Relaxed structures from a DFT study of an ordered alloy with Ga on 1 of 4 Al sites in AlN (P63mc); wurtzite structure, neutral Al3GaN4 cell of symmetry P3m1, Ga fills whole (0001) planes, in tension along [0001]

They can include metastable forms, forms that only their symmetry keeps from distorting, and reference structures, such as a clean host or a free molecule. Many lattices were held, and may come from another functional.

The crystal with its guest (Al3GaN4), relaxed in r2SCAN with its tensile strain held at 1% and its other strains free:
{"group": "P3m1", "cell": {"a": 3.119, "c": 10.174}, "sites": [["Al", "1a", 0, 0, 0.253], ["Al", "1a", 0, 0, 0.7459], ["Al", "1c", "2/3", "1/3", 0.4997], ["Ga", "1c", "2/3", "1/3", 0.0004], ["N", "1a", 0, 0, 0.4403], ["N", "1a", 0, 0, 0.933], ["N", "1c", "2/3", "1/3", 0.1948], ["N", "1c", "2/3", "1/3", 0.6869]]}

The crystal with its guest (Al3GaN4), relaxed in r2SCAN with its tensile strain held at 2.5% and its other strains free:
{"group": "P3m1", "cell": {"a": 3.111, "c": 10.325}, "sites": [["Al", "1b", "1/3", "2/3", 0.5002], ["Al", "1c", "2/3", "1/3", 0.2536], ["Al", "1c", "2/3", "1/3", 0.7466], ["Ga", "1b", "1/3", "2/3", 0.0011], ["N", "1b", "1/3", "2/3", 0.1942], ["N", "1b", "1/3", "2/3", 0.6862], ["N", "1c", "2/3", "1/3", 0.4397], ["N", "1c", "2/3", "1/3", 0.9323]]}

The crystal with its guest (Al3GaN4), relaxed in r2SCAN with its tensile strain held at 5% and its other strains free:
{"group": "P3m1", "cell": {"a": 3.101, "c": 10.577}, "sites": [["Al", "1a", 0, 0, 0.501], ["Al", "1b", "1/3", "2/3", 0.2542], ["Al", "1b", "1/3", "2/3", 0.7473], ["Ga", "1a", 0, 0, 0.0019], ["N", "1a", 0, 0, 0.1935], ["N", "1a", 0, 0, 0.6856], ["N", "1b", "1/3", "2/3", 0.4389], ["N", "1b", "1/3", "2/3", 0.9316]]}

The crystal with its guest (Al3GaN4), relaxed in r2SCAN with its tensile strain held at 7.5% and its other strains free:
{"group": "P3m1", "cell": {"a": 3.093, "c": 10.829}, "sites": [["Al", "1b", "1/3", "2/3", 0.5012], ["Al", "1c", "2/3", "1/3", 0.2546], ["Al", "1c", "2/3", "1/3", 0.7478], ["Ga", "1b", "1/3", "2/3", 0.0019], ["N", "1b", "1/3", "2/3", 0.1933], ["N", "1b", "1/3", "2/3", 0.6852], ["N", "1c", "2/3", "1/3", 0.4388], ["N", "1c", "2/3", "1/3", 0.9312]]}

The crystal with its guest (Al3GaN4), relaxed in r2SCAN with its tensile strain held at 10% and its other strains free:
{"group": "P3m1", "cell": {"a": 3.088, "c": 11.081}, "sites": [["Al", "1a", 0, 0, 0.5013], ["Al", "1b", "1/3", "2/3", 0.2546], ["Al", "1b", "1/3", "2/3", 0.7476], ["Ga", "1a", 0, 0, 0.0017], ["N", "1a", 0, 0, 0.1935], ["N", "1a", 0, 0, 0.6854], ["N", "1b", "1/3", "2/3", 0.4389], ["N", "1b", "1/3", "2/3", 0.9309]]}

The crystal with its guest (Al3GaN4), relaxed in r2SCAN with its tensile strain held at 12.5% and its other strains free:
{"group": "P3m1", "cell": {"a": 3.084, "c": 11.333}, "sites": [["Al", "1b", "1/3", "2/3", 0.5007], ["Al", "1c", "2/3", "1/3", 0.2543], ["Al", "1c", "2/3", "1/3", 0.7469], ["Ga", "1b", "1/3", "2/3", 0.0009], ["N", "1b", "1/3", "2/3", 0.1946], ["N", "1b", "1/3", "2/3", 0.6859], ["N", "1c", "2/3", "1/3", 0.4396], ["N", "1c", "2/3", "1/3", 0.9312]]}

The crystal with its guest (Al3GaN4), relaxed in r2SCAN with its tensile strain held at 17.5% and its other strains free:
{"group": "P3m1", "cell": {"a": 3.091, "c": 11.836}, "sites": [["Al", "1a", 0, 0, 0.4972], ["Al", "1b", "1/3", "2/3", 0.2519], ["Al", "1b", "1/3", "2/3", 0.7418], ["Ga", "1a", 0, 0, 0.9943], ["N", "1a", 0, 0, 0.201], ["N", "1a", 0, 0, 0.6897], ["N", "1b", "1/3", "2/3", 0.4449], ["N", "1b", "1/3", "2/3", 0.933]]}

The crystal with its guest (Al3GaN4), relaxed in r2SCAN with its tensile strain held at 16.25% and its other strains free:
{"group": "P3m1", "cell": {"a": 3.088, "c": 11.711}, "sites": [["Al", "1a", 0, 0, 0.4983], ["Al", "1b", "1/3", "2/3", 0.2526], ["Al", "1b", "1/3", "2/3", 0.7437], ["Ga", "1a", 0, 0, 0.9972], ["N", "1a", 0, 0, 0.1991], ["N", "1a", 0, 0, 0.6881], ["N", "1b", "1/3", "2/3", 0.4429], ["N", "1b", "1/3", "2/3", 0.9323]]}

The crystal with its guest (Al3GaN4), relaxed in r2SCAN with its tensile strain held at 15% and its other strains free:
{"group": "P3m1", "cell": {"a": 3.086, "c": 11.585}, "sites": [["Al", "1b", "1/3", "2/3", 0.4994], ["Al", "1c", "2/3", "1/3", 0.2536], ["Al", "1c", "2/3", "1/3", 0.7449], ["Ga", "1b", "1/3", "2/3", 0.9984], ["N", "1b", "1/3", "2/3", 0.1974], ["N", "1b", "1/3", "2/3", 0.6871], ["N", "1c", "2/3", "1/3", 0.4416], ["N", "1c", "2/3", "1/3", 0.9316]]}

The crystal with its guest (Al3GaN4), relaxed in PBEsol with its tensile strain held at 1% and its other strains free:
{"group": "P3m1", "cell": {"a": 3.125, "c": 10.188}, "sites": [["Al", "1a", 0, 0, 0.2527], ["Al", "1a", 0, 0, 0.7461], ["Al", "1c", "2/3", "1/3", 0.4996], ["Ga", "1c", "2/3", "1/3", 0.0005], ["N", "1a", 0, 0, 0.4402], ["N", "1a", 0, 0, 0.9335], ["N", "1c", "2/3", "1/3", 0.1944], ["N", "1c", "2/3", "1/3", 0.687]]}

The crystal with its guest (Al3GaN4), relaxed in PBEsol with its tensile strain held at 2.5% and its other strains free:
{"group": "P3m1", "cell": {"a": 3.117, "c": 10.339}, "sites": [["Al", "1a", 0, 0, 0.5002], ["Al", "1b", "1/3", "2/3", 0.2533], ["Al", "1b", "1/3", "2/3", 0.7469], ["Ga", "1a", 0, 0, 0.0012], ["N", "1a", 0, 0, 0.1937], ["N", "1a", 0, 0, 0.6864], ["N", "1b", "1/3", "2/3", 0.4395], ["N", "1b", "1/3", "2/3", 0.9329]]}

The crystal with its guest (Al3GaN4), relaxed in PBEsol with its tensile strain held at 5% and its other strains free:
{"group": "P3m1", "cell": {"a": 3.105, "c": 10.591}, "sites": [["Al", "1b", "1/3", "2/3", 0.5011], ["Al", "1c", "2/3", "1/3", 0.254], ["Al", "1c", "2/3", "1/3", 0.7477], ["Ga", "1b", "1/3", "2/3", 0.0021], ["N", "1b", "1/3", "2/3", 0.1928], ["N", "1b", "1/3", "2/3", 0.6856], ["N", "1c", "2/3", "1/3", 0.4387], ["N", "1c", "2/3", "1/3", 0.932]]}

The crystal with its guest (Al3GaN4), relaxed in PBEsol with its tensile strain held at 7.5% and its other strains free:
{"group": "P3m1", "cell": {"a": 3.097, "c": 10.843}, "sites": [["Al", "1b", "1/3", "2/3", 0.5015], ["Al", "1c", "2/3", "1/3", 0.2544], ["Al", "1c", "2/3", "1/3", 0.7483], ["Ga", "1b", "1/3", "2/3", 0.0025], ["N", "1b", "1/3", "2/3", 0.1924], ["N", "1b", "1/3", "2/3", 0.6852], ["N", "1c", "2/3", "1/3", 0.4382], ["N", "1c", "2/3", "1/3", 0.9315]]}

The crystal with its guest (Al3GaN4), relaxed in PBEsol with its tensile strain held at 10% and its other strains free:
{"group": "P3m1", "cell": {"a": 3.09, "c": 11.096}, "sites": [["Al", "1b", "1/3", "2/3", 0.5016], ["Al", "1c", "2/3", "1/3", 0.2546], ["Al", "1c", "2/3", "1/3", 0.7483], ["Ga", "1b", "1/3", "2/3", 0.0025], ["N", "1b", "1/3", "2/3", 0.1925], ["N", "1b", "1/3", "2/3", 0.6851], ["N", "1c", "2/3", "1/3", 0.4382], ["N", "1c", "2/3", "1/3", 0.9313]]}

The crystal with its guest (Al3GaN4), relaxed in PBEsol with its tensile strain held at 12.5% and its other strains free:
{"group": "P3m1", "cell": {"a": 3.087, "c": 11.348}, "sites": [["Al", "1a", 0, 0, 0.5011], ["Al", "1b", "1/3", "2/3", 0.2542], ["Al", "1b", "1/3", "2/3", 0.7477], ["Ga", "1a", 0, 0, 0.0017], ["N", "1a", 0, 0, 0.1933], ["N", "1a", 0, 0, 0.6856], ["N", "1b", "1/3", "2/3", 0.4389], ["N", "1b", "1/3", "2/3", 0.9316]]}

The crystal with its guest (Al3GaN4), relaxed in PBEsol with its tensile strain held at 17.5% and its other strains free:
{"group": "P3m1", "cell": {"a": 3.091, "c": 11.852}, "sites": [["Al", "1a", 0, 0, 0.4982], ["Al", "1b", "1/3", "2/3", 0.252], ["Al", "1b", "1/3", "2/3", 0.7437], ["Ga", "1a", 0, 0, 0.9968], ["N", "1a", 0, 0, 0.1983], ["N", "1a", 0, 0, 0.6886], ["N", "1b", "1/3", "2/3", 0.443], ["N", "1b", "1/3", "2/3", 0.9333]]}

The crystal with its guest (Al3GaN4), relaxed in PBEsol with its tensile strain held at 15% and its other strains free:
{"group": "P3m1", "cell": {"a": 3.088, "c": 11.6}, "sites": [["Al", "1a", 0, 0, 0.5], ["Al", "1b", "1/3", "2/3", 0.2534], ["Al", "1b", "1/3", "2/3", 0.7461], ["Ga", "1a", 0, 0, 0.9996], ["N", "1a", 0, 0, 0.1955], ["N", "1a", 0, 0, 0.6868], ["N", "1b", "1/3", "2/3", 0.4406], ["N", "1b", "1/3", "2/3", 0.9321]]}

The crystal with its guest (Al3GaN4), relaxed in PBEsol with its tensile strain held at 20% and its other strains free:
{"group": "P3m1", "cell": {"a": 3.105, "c": 12.104}, "sites": [["Al", "1a", 0, 0, 0.2518], ["Al", "1a", 0, 0, 0.7374], ["Al", "1c", "2/3", "1/3", 0.4948], ["Ga", "1c", "2/3", "1/3", 0.9892], ["N", "1a", 0, 0, 0.4485], ["N", "1a", 0, 0, 0.9343], ["N", "1c", "2/3", "1/3", 0.207], ["N", "1c", "2/3", "1/3", 0.6911]]}

The crystal with its guest (Al3GaN4), relaxed in RPBE with its tensile strain held at 1% and its other strains free:
{"group": "P3m1", "cell": {"a": 3.164, "c": 10.327}, "sites": [["Al", "1a", 0, 0, 0.2534], ["Al", "1a", 0, 0, 0.7455], ["Al", "1c", "2/3", "1/3", 0.4997], ["Ga", "1c", "2/3", "1/3", 0.0003], ["N", "1a", 0, 0, 0.4405], ["N", "1a", 0, 0, 0.9324], ["N", "1c", "2/3", "1/3", 0.1954], ["N", "1c", "2/3", "1/3", 0.6867]]}

The crystal with its guest (Al3GaN4), relaxed in RPBE with its tensile strain held at 2.5% and its other strains free:
{"group": "P3m1", "cell": {"a": 3.156, "c": 10.48}, "sites": [["Al", "1a", 0, 0, 0.5003], ["Al", "1b", "1/3", "2/3", 0.254], ["Al", "1b", "1/3", "2/3", 0.7462], ["Ga", "1a", 0, 0, 0.0009], ["N", "1a", 0, 0, 0.1948], ["N", "1a", 0, 0, 0.6861], ["N", "1b", "1/3", "2/3", 0.4399], ["N", "1b", "1/3", "2/3", 0.9318]]}

The crystal with its guest (Al3GaN4), relaxed in RPBE with its tensile strain held at 5% and its other strains free:
{"group": "P3m1", "cell": {"a": 3.146, "c": 10.736}, "sites": [["Al", "1b", "1/3", "2/3", 0.5009], ["Al", "1c", "2/3", "1/3", 0.2546], ["Al", "1c", "2/3", "1/3", 0.7469], ["Ga", "1b", "1/3", "2/3", 0.0015], ["N", "1b", "1/3", "2/3", 0.1943], ["N", "1b", "1/3", "2/3", 0.6855], ["N", "1c", "2/3", "1/3", 0.4393], ["N", "1c", "2/3", "1/3", 0.9311]]}

The crystal with its guest (Al3GaN4), relaxed in RPBE with its tensile strain held at 7.5% and its other strains free:
{"group": "P3m1", "cell": {"a": 3.138, "c": 10.991}, "sites": [["Al", "1b", "1/3", "2/3", 0.5013], ["Al", "1c", "2/3", "1/3", 0.2549], ["Al", "1c", "2/3", "1/3", 0.747], ["Ga", "1b", "1/3", "2/3", 0.0017], ["N", "1b", "1/3", "2/3", 0.1943], ["N", "1b", "1/3", "2/3", 0.6853], ["N", "1c", "2/3", "1/3", 0.439], ["N", "1c", "2/3", "1/3", 0.9305]]}

The crystal with its guest (Al3GaN4), relaxed in RPBE with its tensile strain held at 10% and its other strains free:
{"group": "P3m1", "cell": {"a": 3.133, "c": 11.247}, "sites": [["Al", "1a", 0, 0, 0.501], ["Al", "1b", "1/3", "2/3", 0.2549], ["Al", "1b", "1/3", "2/3", 0.7467], ["Ga", "1a", 0, 0, 0.0012], ["N", "1a", 0, 0, 0.1949], ["N", "1a", 0, 0, 0.6853], ["N", "1b", "1/3", "2/3", 0.4395], ["N", "1b", "1/3", "2/3", 0.9304]]}

The crystal with its guest (Al3GaN4), relaxed in RPBE with its tensile strain held at 12.5% and its other strains free:
{"group": "P3m1", "cell": {"a": 3.132, "c": 11.502}, "sites": [["Al", "1a", 0, 0, 0.2544], ["Al", "1a", 0, 0, 0.7454], ["Al", "1c", "2/3", "1/3", 0.5002], ["Ga", "1c", "2/3", "1/3", 0.9994], ["N", "1a", 0, 0, 0.4408], ["N", "1a", 0, 0, 0.9307], ["N", "1c", "2/3", "1/3", 0.1968], ["N", "1c", "2/3", "1/3", 0.6863]]}

The crystal with its guest (Al3GaN4), relaxed in RPBE with its tensile strain held at 17.5% and its other strains free:
{"group": "P3m1", "cell": {"a": 3.142, "c": 12.014}, "sites": [["Al", "1b", "1/3", "2/3", 0.4963], ["Al", "1c", "2/3", "1/3", 0.2527], ["Al", "1c", "2/3", "1/3", 0.7386], ["Ga", "1b", "1/3", "2/3", 0.9904], ["N", "1b", "1/3", "2/3", 0.2061], ["N", "1b", "1/3", "2/3", 0.6903], ["N", "1c", "2/3", "1/3", 0.4479], ["N", "1c", "2/3", "1/3", 0.9318]]}

The crystal with its guest (Al3GaN4), relaxed in RPBE with its tensile strain held at 16.25% and its other strains free:
{"group": "P3m1", "cell": {"a": 3.136, "c": 11.886}, "sites": [["Al", "1b", "1/3", "2/3", 0.4977], ["Al", "1c", "2/3", "1/3", 0.2532], ["Al", "1c", "2/3", "1/3", 0.7415], ["Ga", "1b", "1/3", "2/3", 0.9944], ["N", "1b", "1/3", "2/3", 0.2021], ["N", "1b", "1/3", "2/3", 0.6887], ["N", "1c", "2/3", "1/3", 0.445], ["N", "1c", "2/3", "1/3", 0.9315]]}

The crystal with its guest (Al3GaN4), relaxed in RPBE with its tensile strain held at 15.62% and its other strains free:
{"group": "P3m1", "cell": {"a": 3.135, "c": 11.821}, "sites": [["Al", "1b", "1/3", "2/3", 0.4982], ["Al", "1c", "2/3", "1/3", 0.2535], ["Al", "1c", "2/3", "1/3", 0.7423], ["Ga", "1b", "1/3", "2/3", 0.9955], ["N", "1b", "1/3", "2/3", 0.201], ["N", "1b", "1/3", "2/3", 0.6881], ["N", "1c", "2/3", "1/3", 0.4441], ["N", "1c", "2/3", "1/3", 0.9313]]}

The crystal with its guest (Al3GaN4), relaxed in RPBE with its tensile strain held at 14.56% and its other strains free:
{"group": "P3m1", "cell": {"a": 3.133, "c": 11.713}, "sites": [["Al", "1b", "1/3", "2/3", 0.499], ["Al", "1c", "2/3", "1/3", 0.2539], ["Al", "1c", "2/3", "1/3", 0.7436], ["Ga", "1b", "1/3", "2/3", 0.9971], ["N", "1b", "1/3", "2/3", 0.1992], ["N", "1b", "1/3", "2/3", 0.6874], ["N", "1c", "2/3", "1/3", 0.4428], ["N", "1c", "2/3", "1/3", 0.931]]}

The crystal with its guest (Al3GaN4), relaxed in RPBE with its tensile strain held at 15% and its other strains free:
{"group": "P3m1", "cell": {"a": 3.134, "c": 11.758}, "sites": [["Al", "1b", "1/3", "2/3", 0.4988], ["Al", "1c", "2/3", "1/3", 0.2541], ["Al", "1c", "2/3", "1/3", 0.7429], ["Ga", "1b", "1/3", "2/3", 0.9961], ["N", "1b", "1/3", "2/3", 0.2003], ["N", "1b", "1/3", "2/3", 0.6875], ["N", "1c", "2/3", "1/3", 0.4434], ["N", "1c", "2/3", "1/3", 0.9308]]}

The crystal with its guest (Al3GaN4), relaxed in RPBE with its tensile strain held at 14.09% and its other strains free:
{"group": "P3m1", "cell": {"a": 3.133, "c": 11.665}, "sites": [["Al", "1b", "1/3", "2/3", 0.4995], ["Al", "1c", "2/3", "1/3", 0.2541], ["Al", "1c", "2/3", "1/3", 0.744], ["Ga", "1b", "1/3", "2/3", 0.9975], ["N", "1b", "1/3", "2/3", 0.1987], ["N", "1b", "1/3", "2/3", 0.6871], ["N", "1c", "2/3", "1/3", 0.4423], ["N", "1c", "2/3", "1/3", 0.9308]]}
